Relaxed structures from a DFT study of C at the (11-21)[1-100] symmetric tilt grain boundary in hcp Ru

They can include metastable forms and reference structures, such as a clean host or a free molecule. Learned potentials proposed many of the starting structures, and made any amorphous part.

A periodic cell (CRu160), relaxed in r2SCAN with the first 28 atoms held:
161
Lattice="9.3673 0 0 -4.6836 8.9433 0 0 0 25.8807" pbc="T T T"
Ru 2.342 2.517 0
Ru 7.025 2.517 0
Ru 0 6.989 0
Ru 4.684 6.989 0
Ru 1.033 0.376 0.723
Ru 5.717 0.376 0.723
Ru -1.309 4.848 0.723
Ru 3.375 4.848 0.723
Ru 0.158 2.822 1.337
Ru 4.842 2.822 1.337
Ru -2.184 7.294 1.337
Ru 2.5 7.294 1.337
Ru 3.35 0.806 1.944
Ru 8.034 0.806 1.944
Ru 1.008 5.278 1.944
Ru 5.692 5.278 1.944
Ru 1.333 0.806 23.937
Ru 6.017 0.806 23.937
Ru -1.008 5.278 23.937
Ru 3.675 5.278 23.937
Ru -0.158 2.822 24.543
Ru 4.526 2.822 24.543
Ru -2.5 7.294 24.543
Ru 2.184 7.294 24.543
Ru 3.65 0.376 25.157
Ru 8.334 0.376 25.157
Ru 1.309 4.848 25.157
Ru 5.992 4.848 25.157
Ru 2.498 3.23 2.601
Ru 7.182 3.23 2.601
Ru 0.157 7.702 2.603
Ru 4.841 7.701 2.602
Ru 0.974 1.204 3.242
Ru 5.658 1.204 3.241
Ru -1.368 5.676 3.242
Ru 3.316 5.677 3.241
Ru 0.191 3.66 3.879
Ru 4.874 3.659 3.878
Ru -2.15 8.131 3.879
Ru 2.534 8.13 3.879
Ru 3.313 1.629 4.527
Ru 7.996 1.631 4.529
Ru 0.971 6.101 4.53
Ru 5.654 6.101 4.53
Ru 2.531 4.073 5.176
Ru 7.216 4.073 5.179
Ru 0.19 8.543 5.177
Ru 4.873 8.546 5.178
Ru 0.976 2.043 5.818
Ru 5.66 2.043 5.819
Ru -1.367 6.514 5.823
Ru 3.317 6.516 5.822
Ru 2.53 0.012 6.457
Ru 7.213 0.014 6.455
Ru 0.188 4.48 6.457
Ru 4.872 4.482 6.454
Ru 3.321 2.45 7.087
Ru 8.001 2.449 7.094
Ru 0.977 6.92 7.091
Ru 5.661 6.923 7.091
Ru 0.196 0.424 7.736
Ru 4.877 0.419 7.73
Ru -2.15 4.888 7.739
Ru 2.537 4.894 7.732
Ru 0.981 2.858 8.385
Ru 5.655 2.863 8.384
Ru -1.366 7.336 8.385
Ru 3.317 7.341 8.381
Ru 2.547 0.837 9.032
Ru 7.221 0.832 9.042
Ru 0.196 5.309 9.034
Ru 4.882 5.317 9.03
Ru -1.346 3.288 9.675
Ru 3.322 3.293 9.658
Ru -3.69 7.764 9.67
Ru 0.972 7.767 9.674
Ru 0.173 1.256 10.317
Ru 4.853 1.255 10.312
Ru -2.176 5.735 10.313
Ru 2.485 5.75 10.283
Ru 1.001 3.682 10.959
Ru 5.715 3.692 10.953
Ru -1.325 8.146 10.986
Ru 3.36 8.145 10.987
Ru 2.492 1.597 11.619
Ru 7.198 1.668 11.569
Ru 0.167 6.128 11.584
Ru 4.893 6.165 11.563
Ru 3.413 4.202 12.094
Ru -1.294 4.108 12.214
Ru -3.656 8.564 12.225
Ru 1.067 8.571 12.208
Ru -0.053 1.936 12.938
Ru 4.843 1.962 12.859
Ru -2.356 6.43 12.957
Ru 2.309 6.419 12.951
C 2.986 2.717 13.239
Ru 1.287 4.08 13.66
Ru 6.052 4.085 13.682
Ru 3.636 8.536 13.666
Ru -1.016 8.555 13.659
Ru 6.867 1.627 14.306
Ru -0.154 6.111 14.272
Ru 4.519 6.079 14.255
Ru 2.04 1.515 14.403
Ru 3.684 3.642 14.934
Ru -1.003 3.65 14.896
Ru -3.368 8.066 14.913
Ru 1.323 8.117 14.896
Ru -0.187 1.213 15.584
Ru 4.526 1.202 15.581
Ru -2.502 5.691 15.574
Ru 2.177 5.699 15.563
Ru 1.35 3.257 16.231
Ru 6.034 3.253 16.202
Ru -0.982 7.719 16.194
Ru 3.702 7.711 16.198
Ru 6.819 0.799 16.844
Ru -0.197 5.275 16.84
Ru 2.14 0.789 16.864
Ru 4.496 5.291 16.855
Ru -0.978 2.833 17.498
Ru 3.709 2.84 17.484
Ru -3.318 7.301 17.501
Ru 1.363 7.303 17.492
Ru -0.199 0.39 18.148
Ru 4.483 0.393 18.139
Ru -2.533 4.862 18.144
Ru 2.151 4.867 18.147
Ru 1.363 2.425 18.789
Ru 6.045 2.428 18.787
Ru -0.978 6.897 18.787
Ru 3.704 6.899 18.788
Ru -0.188 4.461 19.422
Ru 4.494 4.459 19.42
Ru -2.532 8.928 19.437
Ru 2.15 8.931 19.423
Ru -0.978 2.025 20.057
Ru 3.705 2.022 20.062
Ru -3.319 6.493 20.061
Ru 1.364 6.496 20.056
Ru 2.152 4.055 20.702
Ru 6.835 4.054 20.701
Ru -0.19 8.528 20.703
Ru 4.491 8.527 20.705
Ru 6.053 1.615 21.349
Ru -0.971 6.087 21.349
Ru 1.368 1.617 21.354
Ru 3.712 6.086 21.351
Ru -0.192 3.647 22
Ru 4.492 3.646 22.002
Ru -2.534 8.118 22.002
Ru 2.149 8.119 22
Ru 3.708 1.197 22.638
Ru 8.39 1.196 22.639
Ru 1.366 5.668 22.639
Ru 6.05 5.666 22.638
Ru 2.184 3.223 23.278
Ru 6.868 3.224 23.278
Ru -0.159 7.695 23.279
Ru 4.525 7.695 23.279

A periodic cell (CRu160), relaxed in r2SCAN with the first 28 atoms held:
161
Lattice="9.3673 0 0 -4.6836 8.9433 0 0 0 25.8807" pbc="T T T"
Ru 2.342 2.517 0
Ru 7.025 2.517 0
Ru 0 6.989 0
Ru 4.684 6.989 0
Ru 1.033 0.376 0.723
Ru 5.717 0.376 0.723
Ru -1.309 4.848 0.723
Ru 3.375 4.848 0.723
Ru 0.158 2.822 1.337
Ru 4.842 2.822 1.337
Ru -2.184 7.294 1.337
Ru 2.5 7.294 1.337
Ru 3.35 0.806 1.944
Ru 8.034 0.806 1.944
Ru 1.008 5.278 1.944
Ru 5.692 5.278 1.944
Ru 1.333 0.806 23.937
Ru 6.017 0.806 23.937
Ru -1.008 5.278 23.937
Ru 3.675 5.278 23.937
Ru -0.158 2.822 24.543
Ru 4.526 2.822 24.543
Ru -2.5 7.294 24.543
Ru 2.184 7.294 24.543
Ru 3.65 0.376 25.157
Ru 8.334 0.376 25.157
Ru 1.309 4.848 25.157
Ru 5.992 4.848 25.157
Ru 2.495 3.223 2.603
Ru 7.179 3.223 2.603
Ru 0.154 7.695 2.603
Ru 4.838 7.694 2.602
Ru 0.972 1.193 3.243
Ru 5.655 1.193 3.242
Ru -1.37 5.665 3.244
Ru 3.313 5.665 3.242
Ru 0.187 3.644 3.879
Ru 4.871 3.646 3.877
Ru -2.156 8.117 3.877
Ru 2.529 8.116 3.878
Ru 3.309 1.612 4.529
Ru 7.992 1.612 4.53
Ru 0.967 6.083 4.528
Ru 5.649 6.083 4.53
Ru 2.525 4.051 5.179
Ru 7.209 4.052 5.179
Ru 0.184 8.522 5.176
Ru 4.867 8.524 5.178
Ru 0.968 2.019 5.824
Ru 5.653 2.019 5.818
Ru -1.374 6.489 5.819
Ru 3.311 6.491 5.82
Ru 0.181 4.455 6.458
Ru 4.865 4.456 6.458
Ru -2.161 8.928 6.457
Ru 2.522 8.927 6.455
Ru 3.312 2.417 7.092
Ru 7.996 2.417 7.094
Ru 0.969 6.889 7.094
Ru 5.652 6.893 7.094
Ru 0.186 0.386 7.741
Ru 4.867 0.386 7.726
Ru -2.157 4.856 7.736
Ru 2.526 4.857 7.735
Ru 0.968 2.824 8.387
Ru 5.648 2.829 8.379
Ru -1.374 7.295 8.371
Ru 3.307 7.3 8.384
Ru 2.53 0.792 9.036
Ru 7.212 0.791 9.031
Ru 0.187 5.264 9.034
Ru 4.869 5.271 9.033
Ru -1.368 3.24 9.679
Ru 3.309 3.247 9.675
Ru -3.711 7.71 9.682
Ru 0.965 7.711 9.659
Ru 0.166 1.212 10.318
Ru 4.846 1.222 10.294
Ru -2.173 5.694 10.306
Ru 2.495 5.686 10.314
Ru 5.704 3.653 10.942
Ru 1.007 3.633 10.98
Ru -1.334 8.1 10.962
Ru 3.34 8.109 10.967
Ru 2.504 1.609 11.601
Ru 7.182 1.616 11.578
Ru 0.152 6.069 11.599
Ru 4.832 6.082 11.607
Ru -1.325 4.059 12.205
Ru 3.341 4.071 12.194
Ru -3.647 8.539 12.212
Ru 1.044 8.453 12.206
Ru 4.77 2.025 12.768
Ru -0.009 1.949 12.934
Ru -2.322 6.41 12.9
Ru 2.401 6.393 12.905
Ru -1.259 8.646 13.536
Ru 1.283 4.126 13.65
Ru 5.98 4.127 13.649
Ru 3.658 8.559 13.637
C 5.254 0.503 13.894
Ru 2.097 1.703 14.322
Ru 6.938 1.706 14.305
Ru 4.517 6.134 14.301
Ru -0.178 6.162 14.277
Ru -1.002 3.728 14.899
Ru 3.668 3.676 14.878
Ru -3.357 8.152 14.911
Ru 1.448 8.075 14.989
Ru -0.159 1.271 15.55
Ru 4.491 1.259 15.617
Ru -2.494 5.735 15.56
Ru 2.196 5.686 15.569
Ru 1.357 3.301 16.221
Ru 6.047 3.31 16.207
Ru -0.995 7.746 16.215
Ru 3.696 7.765 16.212
Ru 2.164 0.839 16.841
Ru -0.188 5.312 16.839
Ru 4.491 5.305 16.837
Ru 6.844 0.852 16.877
Ru -0.968 2.872 17.492
Ru 3.707 2.891 17.51
Ru -3.305 7.338 17.492
Ru 1.376 7.336 17.494
Ru -0.189 0.422 18.145
Ru 4.494 0.43 18.127
Ru -2.525 4.897 18.143
Ru 2.154 4.9 18.149
Ru 1.37 2.453 18.787
Ru 6.053 2.46 18.791
Ru -0.967 6.931 18.782
Ru 3.716 6.927 18.789
Ru 2.16 0.017 19.427
Ru 6.841 0.014 19.426
Ru -0.184 4.487 19.424
Ru 4.503 4.489 19.427
Ru -0.973 2.05 20.057
Ru 3.713 2.047 20.056
Ru -3.311 6.52 20.057
Ru 1.369 6.518 20.07
Ru 2.156 4.075 20.704
Ru 6.84 4.078 20.701
Ru -0.186 8.546 20.707
Ru 4.497 8.55 20.7
Ru 1.374 1.632 21.35
Ru 6.057 1.631 21.35
Ru -0.968 6.105 21.351
Ru 3.717 6.105 21.352
Ru -0.19 3.66 22
Ru 4.494 3.66 22.001
Ru -2.531 8.132 21.999
Ru 2.153 8.134 22.004
Ru 3.711 1.207 22.639
Ru 8.395 1.206 22.638
Ru 1.37 5.678 22.638
Ru 6.053 5.679 22.638
Ru 2.184 3.229 23.279
Ru 6.868 3.231 23.279
Ru -0.158 7.702 23.277
Ru 4.527 7.702 23.279

A periodic cell (CRu160), relaxed in r2SCAN with the first 28 atoms held:
161
Lattice="9.3673 0 0 -4.6836 8.9433 0 0 0 25.8807" pbc="T T T"
Ru 2.342 2.517 0
Ru 7.025 2.517 0
Ru 0 6.989 0
Ru 4.684 6.989 0
Ru 1.033 0.376 0.723
Ru 5.717 0.376 0.723
Ru -1.309 4.848 0.723
Ru 3.375 4.848 0.723
Ru 0.158 2.822 1.337
Ru 4.842 2.822 1.337
Ru -2.184 7.294 1.337
Ru 2.5 7.294 1.337
Ru 3.35 0.806 1.944
Ru 8.034 0.806 1.944
Ru 1.008 5.278 1.944
Ru 5.692 5.278 1.944
Ru 1.333 0.806 23.937
Ru 6.017 0.806 23.937
Ru -1.008 5.278 23.937
Ru 3.675 5.278 23.937
Ru -0.158 2.822 24.543
Ru 4.526 2.822 24.543
Ru -2.5 7.294 24.543
Ru 2.184 7.294 24.543
Ru 3.65 0.376 25.157
Ru 8.334 0.376 25.157
Ru 1.309 4.848 25.157
Ru 5.992 4.848 25.157
Ru 2.497 3.23 2.602
Ru 7.18 3.231 2.6
Ru 0.155 7.702 2.602
Ru 4.839 7.701 2.603
Ru 0.972 1.206 3.24
Ru 5.655 1.204 3.243
Ru -1.371 5.676 3.243
Ru 3.313 5.675 3.243
Ru 0.188 3.658 3.878
Ru 4.872 3.658 3.879
Ru -2.153 8.131 3.878
Ru 2.53 8.131 3.878
Ru 3.308 1.63 4.532
Ru 7.992 1.628 4.523
Ru 0.967 6.102 4.529
Ru 5.651 6.1 4.53
Ru 2.525 4.074 5.18
Ru 7.213 4.074 5.18
Ru 0.187 8.546 5.181
Ru 4.866 8.544 5.17
Ru 0.968 2.042 5.819
Ru 5.654 2.046 5.818
Ru -1.37 6.519 5.819
Ru 3.31 6.515 5.823
Ru 2.524 0.011 6.458
Ru 7.21 0.014 6.458
Ru 0.183 4.488 6.451
Ru 4.865 4.48 6.458
Ru 3.309 2.447 7.094
Ru 7.994 2.455 7.108
Ru 0.973 6.92 7.092
Ru 5.65 6.926 7.089
Ru 0.191 0.418 7.747
Ru 4.87 0.416 7.732
Ru -2.165 4.917 7.722
Ru 2.534 4.891 7.741
Ru 0.983 2.874 8.354
Ru 5.662 2.854 8.384
Ru -1.379 7.328 8.398
Ru 3.312 7.33 8.387
Ru 2.517 0.833 9.044
Ru 7.201 0.808 9.027
Ru 0.192 5.322 9.031
Ru 4.875 5.312 9.029
Ru -1.413 3.289 9.585
Ru 3.335 3.285 9.701
Ru -3.705 7.725 9.682
Ru 0.977 7.767 9.662
Ru 0.221 1.2 10.254
Ru 4.836 1.242 10.324
Ru 2.502 5.762 10.323
Ru -2.19 5.725 10.35
Ru 1.116 3.719 10.973
Ru 5.62 3.693 10.964
Ru -1.338 8.134 10.999
Ru 3.344 8.15 11.007
C -0.606 2.707 11.326
Ru 2.545 1.62 11.624
Ru 4.839 6.127 11.593
Ru 0.186 6.175 11.566
Ru 7.054 1.697 11.652
Ru 3.371 4.1 12.226
Ru -3.654 8.561 12.215
Ru 1.045 8.558 12.247
Ru -1.169 4.217 12.442
Ru 4.709 1.951 12.928
Ru 0.006 1.862 13.033
Ru 2.321 6.409 12.969
Ru -2.419 6.461 12.998
Ru 1.315 4.057 13.687
Ru 5.993 4.078 13.653
Ru 3.649 8.525 13.697
Ru -1.034 8.562 13.673
Ru 2.185 1.631 14.31
Ru 6.867 1.618 14.309
Ru -0.169 6.078 14.268
Ru 4.536 6.091 14.278
Ru 3.69 3.644 14.911
Ru -3.355 8.116 14.912
Ru 1.327 8.109 14.904
Ru -1.014 3.658 14.95
Ru -0.163 1.22 15.599
Ru 4.531 1.22 15.571
Ru -2.507 5.705 15.568
Ru 2.171 5.689 15.558
Ru 6.05 3.247 16.204
Ru 1.368 3.251 16.217
Ru -0.973 7.721 16.195
Ru 3.708 7.718 16.207
Ru -0.19 5.275 16.849
Ru 4.49 5.27 16.843
Ru 2.153 0.803 16.85
Ru 6.836 0.799 16.852
Ru -0.97 2.832 17.517
Ru 3.715 2.833 17.494
Ru -3.312 7.301 17.494
Ru 1.373 7.303 17.494
Ru 4.496 0.391 18.14
Ru -2.53 4.862 18.148
Ru 2.156 4.863 18.145
Ru -0.187 0.388 18.15
Ru 1.369 2.424 18.791
Ru 6.054 2.424 18.787
Ru -0.972 6.897 18.787
Ru 3.712 6.896 18.788
Ru -0.183 4.461 19.425
Ru 4.5 4.458 19.42
Ru -2.525 8.929 19.425
Ru 2.158 8.929 19.426
Ru -0.972 2.022 20.065
Ru 3.712 2.023 20.059
Ru -3.314 6.495 20.059
Ru 1.37 6.496 20.057
Ru 2.155 4.056 20.702
Ru 6.839 4.056 20.702
Ru -0.187 8.527 20.703
Ru 4.498 8.525 20.706
Ru 3.716 6.086 21.349
Ru 1.374 1.614 21.353
Ru 6.056 1.614 21.352
Ru -0.968 6.088 21.35
Ru -0.189 3.647 22.003
Ru 4.494 3.646 22.001
Ru -2.531 8.118 22.002
Ru 2.153 8.118 22.001
Ru 3.71 1.196 22.638
Ru 8.394 1.196 22.638
Ru 1.368 5.667 22.638
Ru 6.052 5.667 22.638
Ru 2.186 3.223 23.278
Ru 6.869 3.224 23.278
Ru -0.157 7.695 23.278
Ru 4.527 7.694 23.277

A periodic cell (CRu160), relaxed in r2SCAN with the first 28 atoms held:
161
Lattice="9.3673 0 0 -4.6836 8.9433 0 0 0 25.8807" pbc="T T T"
Ru 2.342 2.517 0
Ru 7.025 2.517 0
Ru 0 6.989 0
Ru 4.684 6.989 0
Ru 1.033 0.376 0.723
Ru 5.717 0.376 0.723
Ru -1.309 4.848 0.723
Ru 3.375 4.848 0.723
Ru 0.158 2.822 1.337
Ru 4.842 2.822 1.337
Ru -2.184 7.294 1.337
Ru 2.5 7.294 1.337
Ru 3.35 0.806 1.944
Ru 8.034 0.806 1.944
Ru 1.008 5.278 1.944
Ru 5.692 5.278 1.944
Ru 1.333 0.806 23.937
Ru 6.017 0.806 23.937
Ru -1.008 5.278 23.937
Ru 3.675 5.278 23.937
Ru -0.158 2.822 24.543
Ru 4.526 2.822 24.543
Ru -2.5 7.294 24.543
Ru 2.184 7.294 24.543
Ru 3.65 0.376 25.157
Ru 8.334 0.376 25.157
Ru 1.309 4.848 25.157
Ru 5.992 4.848 25.157
Ru 2.492 3.215 2.602
Ru 7.175 3.215 2.602
Ru 0.151 7.686 2.603
Ru 4.834 7.686 2.603
Ru 0.97 1.181 3.242
Ru 5.653 1.181 3.242
Ru -1.372 5.652 3.243
Ru 3.311 5.652 3.244
Ru 0.183 3.628 3.878
Ru 4.864 3.629 3.877
Ru -2.16 8.1 3.878
Ru 2.524 8.099 3.878
Ru 3.303 1.591 4.53
Ru 7.987 1.591 4.527
Ru 0.962 6.062 4.53
Ru 5.645 6.063 4.531
Ru 2.518 4.026 5.179
Ru 7.201 4.028 5.174
Ru 0.177 8.497 5.178
Ru 4.861 8.497 5.179
Ru 0.962 1.991 5.821
Ru 5.643 1.99 5.818
Ru -1.38 6.463 5.822
Ru 3.303 6.461 5.821
Ru 0.171 4.424 6.456
Ru 4.855 4.425 6.46
Ru -2.169 8.896 6.461
Ru 2.514 8.893 6.456
Ru 3.299 2.383 7.095
Ru 7.984 2.38 7.079
Ru 0.961 6.855 7.097
Ru 5.647 6.858 7.097
Ru 0.174 0.346 7.736
Ru 4.857 0.347 7.736
Ru -2.169 4.82 7.732
Ru 2.513 4.821 7.737
Ru 0.948 2.785 8.387
Ru 5.633 2.78 8.376
Ru -1.381 7.259 8.382
Ru 3.302 7.253 8.385
Ru 2.512 0.748 9.04
Ru 7.201 0.742 9.026
Ru 0.177 5.228 9.042
Ru 4.852 5.222 9.029
Ru -1.391 3.169 9.64
Ru 3.288 3.186 9.68
Ru -3.726 7.66 9.685
Ru 0.97 7.675 9.675
Ru 0.156 1.159 10.325
Ru 4.837 1.151 10.313
Ru -2.194 5.64 10.291
Ru 2.496 5.638 10.323
Ru 5.63 3.568 10.935
Ru 0.998 3.574 10.954
Ru 3.352 8.049 10.967
Ru -1.333 8.056 10.972
Ru 7.156 1.504 11.598
Ru 2.482 1.553 11.624
Ru 0.133 6.013 11.611
Ru 4.841 6.019 11.627
Ru -1.491 3.89 12.066
Ru 3.36 4.007 12.197
Ru -3.657 8.472 12.219
Ru 0.992 8.462 12.219
Ru 0.088 1.92 12.886
Ru 4.724 1.916 12.909
Ru -2.266 6.393 12.9
Ru 2.462 6.411 12.879
C -0.374 4.852 13.249
Ru 5.898 4.145 13.632
Ru 3.63 8.62 13.644
Ru 1.409 4.119 13.7
Ru -1.075 8.607 13.652
Ru 2.214 1.72 14.317
Ru 6.873 1.726 14.284
Ru 4.524 6.198 14.325
Ru -0.092 6.299 14.446
Ru -1.004 3.704 14.866
Ru 3.735 3.718 14.943
Ru -3.34 8.193 14.898
Ru 1.399 8.248 14.913
Ru -0.139 1.306 15.547
Ru 4.551 1.29 15.557
Ru -2.498 5.777 15.57
Ru 2.229 5.784 15.583
Ru 1.379 3.335 16.214
Ru 6.063 3.338 16.195
Ru 3.719 7.821 16.213
Ru -0.996 7.84 16.25
Ru 2.15 0.892 16.844
Ru 6.858 0.889 16.844
Ru -0.183 5.359 16.866
Ru 4.523 5.356 16.851
Ru -0.945 2.909 17.489
Ru 3.729 2.901 17.488
Ru -3.297 7.38 17.495
Ru 1.386 7.387 17.497
Ru -0.176 0.46 18.143
Ru -2.51 4.925 18.141
Ru 2.164 4.931 18.145
Ru 4.509 0.464 18.154
Ru 1.383 2.487 18.792
Ru 6.069 2.49 18.788
Ru -0.959 6.96 18.796
Ru 3.721 6.955 18.788
Ru 2.169 0.043 19.429
Ru 6.852 0.044 19.426
Ru -0.172 4.512 19.432
Ru 4.509 4.511 19.427
Ru -0.964 2.073 20.057
Ru 3.72 2.075 20.063
Ru -3.306 6.542 20.057
Ru 1.379 6.543 20.06
Ru 2.164 4.098 20.705
Ru 6.848 4.098 20.704
Ru -0.179 8.571 20.703
Ru 4.505 8.57 20.701
Ru 6.064 1.653 21.349
Ru 3.722 6.123 21.349
Ru 1.38 1.651 21.351
Ru -0.962 6.122 21.353
Ru -0.185 3.674 22.004
Ru 4.499 3.676 22.002
Ru -2.527 8.146 22.001
Ru 2.156 8.146 22.001
Ru 3.716 1.217 22.639
Ru 8.399 1.218 22.638
Ru 1.373 5.689 22.639
Ru 6.057 5.69 22.638
Ru 2.186 3.237 23.281
Ru 6.869 3.237 23.28
Ru -0.156 7.71 23.281
Ru 4.527 7.709 23.279

A periodic cell (CRu160), relaxed in r2SCAN with the first 28 atoms held:
161
Lattice="9.3673 0 0 -4.6836 8.9433 0 0 0 25.8807" pbc="T T T"
Ru 2.342 2.517 0
Ru 7.025 2.517 0
Ru 0 6.989 0
Ru 4.684 6.989 0
Ru 1.033 0.376 0.723
Ru 5.717 0.376 0.723
Ru -1.309 4.848 0.723
Ru 3.375 4.848 0.723
Ru 0.158 2.822 1.337
Ru 4.842 2.822 1.337
Ru -2.184 7.294 1.337
Ru 2.5 7.294 1.337
Ru 3.35 0.806 1.944
Ru 8.034 0.806 1.944
Ru 1.008 5.278 1.944
Ru 5.692 5.278 1.944
Ru 1.333 0.806 23.937
Ru 6.017 0.806 23.937
Ru -1.008 5.278 23.937
Ru 3.675 5.278 23.937
Ru -0.158 2.822 24.543
Ru 4.526 2.822 24.543
Ru -2.5 7.294 24.543
Ru 2.184 7.294 24.543
Ru 3.65 0.376 25.157
Ru 8.334 0.376 25.157
Ru 1.309 4.848 25.157
Ru 5.992 4.848 25.157
Ru 2.497 3.228 2.602
Ru 7.181 3.229 2.602
Ru 0.156 7.702 2.601
Ru 4.84 7.701 2.602
Ru 0.973 1.204 3.245
Ru 5.657 1.202 3.239
Ru -1.37 5.677 3.243
Ru 3.314 5.675 3.243
Ru 0.188 3.659 3.88
Ru 4.875 3.658 3.88
Ru -2.15 8.131 3.883
Ru 2.529 8.129 3.874
Ru 3.31 1.632 4.53
Ru 7.991 1.629 4.53
Ru 0.968 6.1 4.53
Ru 5.653 6.103 4.528
Ru 2.529 4.07 5.184
Ru 7.213 4.077 5.178
Ru 0.188 8.543 5.18
Ru 4.871 8.544 5.181
Ru 0.972 2.041 5.824
Ru 5.652 2.044 5.832
Ru -1.369 6.513 5.827
Ru 3.31 6.516 5.822
Ru 4.861 4.503 6.444
Ru 2.527 0.009 6.462
Ru 7.214 0.01 6.467
Ru 0.188 4.483 6.459
Ru 3.326 2.446 7.097
Ru 8.016 2.459 7.068
Ru 0.974 6.915 7.095
Ru 5.655 6.914 7.103
Ru 0.181 0.416 7.735
Ru 4.854 0.393 7.724
Ru -2.15 4.899 7.741
Ru 2.529 4.887 7.74
Ru 5.612 2.867 8.315
Ru 0.968 2.862 8.404
Ru -1.377 7.326 8.399
Ru 3.316 7.302 8.393
Ru 7.272 0.776 8.975
Ru 0.206 5.336 9.04
Ru 2.529 0.828 9.056
Ru 4.875 5.309 9.057
Ru -1.268 3.328 9.704
Ru 3.29 3.305 9.694
Ru 0.974 7.748 9.688
Ru -3.709 7.75 9.69
C 6.439 2.245 10.065
Ru 0.194 1.232 10.342
Ru -2.182 5.741 10.348
Ru 2.493 5.734 10.339
Ru 4.741 1.23 10.36
Ru 1.005 3.668 10.991
Ru -1.345 8.121 11.025
Ru 3.345 8.138 10.995
Ru 5.686 3.74 11.126
Ru 2.503 1.674 11.601
Ru 0.173 6.133 11.593
Ru 4.832 6.176 11.599
Ru 7.232 1.567 11.737
Ru 3.398 4.12 12.242
Ru -3.633 8.58 12.24
Ru -1.254 4.133 12.282
Ru 1.006 8.539 12.256
Ru 0.028 1.958 12.95
Ru 4.614 1.933 13.016
Ru -2.389 6.42 12.984
Ru 2.335 6.424 12.959
Ru 1.308 4.082 13.673
Ru 5.993 4.06 13.685
Ru -1.047 8.534 13.692
Ru 3.652 8.566 13.676
Ru 2.193 1.632 14.295
Ru 6.837 1.633 14.323
Ru -0.171 6.088 14.28
Ru 4.529 6.096 14.279
Ru -1.017 3.645 14.906
Ru 3.672 3.655 14.921
Ru -3.367 8.123 14.904
Ru 1.33 8.113 14.903
Ru -0.169 1.229 15.574
Ru 4.527 1.224 15.572
Ru -2.508 5.698 15.563
Ru 2.174 5.7 15.566
Ru 1.367 3.251 16.2
Ru 6.048 3.259 16.226
Ru -0.976 7.724 16.206
Ru 3.704 7.724 16.196
Ru 2.145 0.803 16.844
Ru -0.194 5.27 16.838
Ru 4.488 5.278 16.846
Ru 6.832 0.8 16.85
Ru -0.973 2.834 17.503
Ru 3.71 2.835 17.497
Ru -3.314 7.305 17.494
Ru 1.367 7.305 17.494
Ru -0.189 0.391 18.141
Ru 4.494 0.391 18.148
Ru -2.529 4.867 18.149
Ru 2.151 4.865 18.142
Ru 1.367 2.426 18.785
Ru 6.05 2.427 18.789
Ru -0.973 6.898 18.785
Ru 3.708 6.899 18.787
Ru -0.185 4.461 19.421
Ru 4.497 4.461 19.421
Ru -2.527 8.931 19.422
Ru 2.156 8.93 19.425
Ru -0.973 2.025 20.058
Ru 3.709 2.026 20.059
Ru -3.316 6.498 20.058
Ru 1.367 6.496 20.056
Ru 2.154 4.057 20.701
Ru 6.837 4.058 20.702
Ru -0.188 8.528 20.702
Ru 4.496 8.529 20.702
Ru 1.372 1.616 21.349
Ru 3.715 6.088 21.349
Ru 6.056 1.616 21.351
Ru -0.97 6.088 21.35
Ru -0.19 3.647 22
Ru 4.494 3.648 22.001
Ru -2.532 8.12 22.001
Ru 2.151 8.119 21.999
Ru 3.71 1.196 22.638
Ru 8.393 1.197 22.638
Ru 1.367 5.668 22.637
Ru 6.051 5.668 22.637
Ru 2.185 3.224 23.278
Ru 6.868 3.224 23.277
Ru -0.157 7.695 23.278
Ru 4.526 7.695 23.278
